Relaxed structures from a DFT study of these cases:
- (dimethylamino)trimethylsilane adsorbed on amorphous HfO2 with 6.7 F per nm²
- the reaction SiMe3(NMe2) → SiMe3* + NMe2* (SiMe3(NMe2) = (dimethylamino)trimethylsilane) on amorphous HfO2 with 6.7 F per nm²
- the reaction F* + SiMe3(NMe2) → NMe2* + SiMe3F (SiMe3(NMe2) = (dimethylamino)trimethylsilane) on amorphous HfO2 with 6.7 F per nm²

They can include metastable forms and reference structures, such as a clean host or a free molecule. Learned potentials proposed many of the starting structures, and made any amorphous part.

A slab (C2F7H12Hf28NO55), relaxed in r2SCAN+rVV10 with the first 49 atoms held:
105
Lattice="11.0452 0 0 -0.3012 10.8186 0 0 0 32.5" pbc="T T F"
H 3.936 6.808 6
O 4.146 7.474 6.655
H 0.503 1.544 7.021
H 2.618 3.776 7.005
O 1.034 0.885 7.479
O 1.971 3.436 7.627
H 6.892 8.544 7.691
O 1.544 9.102 7.87
O 9.528 8.735 8.066
Hf 3.057 7.979 8.209
H 4.377 10.627 8.22
O 2.018 6.307 8.3
O 4.565 9.685 8.312
O 6.901 8.256 8.61
Hf -0.088 9.996 8.558
O 10.165 4.413 8.75
Hf 2.333 1.742 8.914
O 4.261 1.958 8.916
Hf 1.026 4.792 8.981
H 6.879 6.044 8.958
O 9.872 0.572 9.287
O 6.962 5.309 9.578
O 7.57 2.533 9.751
Hf 8.725 8.243 9.782
O 1.72 0.124 9.932
Hf 5.617 9.168 10.042
O 1.548 3.061 10.13
Hf 8.717 4.309 10.109
O 3.958 7.954 10.117
Hf 5.618 2.347 10.356
O 9.403 6.454 10.39
O 10.53 9.066 10.431
O 5.564 0.263 10.567
Hf 8.797 1.012 10.78
O 7.66 9.826 10.836
O 0.983 5.385 10.872
O 5.046 4.194 10.951
O 6.887 7.56 10.973
O 9.74 2.813 11.216
Hf 6.206 5.764 11.69
O 1.466 8.172 11.661
Hf 0.732 10.249 11.7
Hf -0.152 6.857 11.828
Hf 0.517 3.438 11.92
O 7.726 4.499 11.956
O 4.279 2.08 12.061
O 6.846 1.814 12.203
Hf 3.387 7.977 12.179
O 5.192 9.052 12.168
O 9.941 0.187 12.272
O 0.973 1.496 12.355
O 4.18 6.144 12.361
O 10.298 5.04 12.61
O 2.766 10.195 12.583
Hf 5.16 0.323 12.651
Hf 7.39 8.705 12.744
Hf 4.037 3.962 12.815
O 9.404 8.116 12.823
O 2.05 4.097 13.191
O 6.849 6.84 13.393
O 6.704 10.459 13.513
Hf 7.389 3.178 13.609
O 5.776 4.395 13.657
O 0.409 9.893 13.732
O 0.4 6.851 13.933
Hf 10.736 1.062 14.003
O 2.979 8.087 14.229
O 8.799 1.778 14.346
O -0.042 3.143 14.256
O 3.796 2.729 14.543
O 4.444 0.104 14.553
Hf 10.298 5.131 14.596
O 8.313 4.736 14.744
Hf 10.127 8.61 14.777
Hf 2.221 10.101 14.758
O 7.859 8.671 14.921
O 1.537 1.175 15.033
O 6.401 1.901 14.974
Hf 1.918 3.308 15.133
Hf 7.788 0.225 15.185
Hf 7.483 6.6 15.245
O 3.308 5.169 15.39
Hf 1.925 6.838 15.392
O 9.516 10.513 15.364
O 9.478 6.82 15.626
F 5.521 7.148 15.845
Hf 4.629 1.6 15.908
O 0.842 5.021 15.853
O 0.96 8.604 15.862
F 3.356 0.015 16.648
F 6.452 0.171 16.738
F 5.227 3.471 16.824
Hf 4.656 5.467 16.813
F 2.864 2.634 16.874
F 6.8 5.49 16.889
F 3.171 7.057 17.033
N 4.253 5.357 18.781
H 6.098 4.334 19.004
H 2.396 6.314 19.01
C 5.201 4.581 19.574
C 3.107 5.729 19.587
H 4.754 3.64 19.922
H 2.595 4.837 19.973
H 5.518 5.15 20.457
H 3.419 6.328 20.452
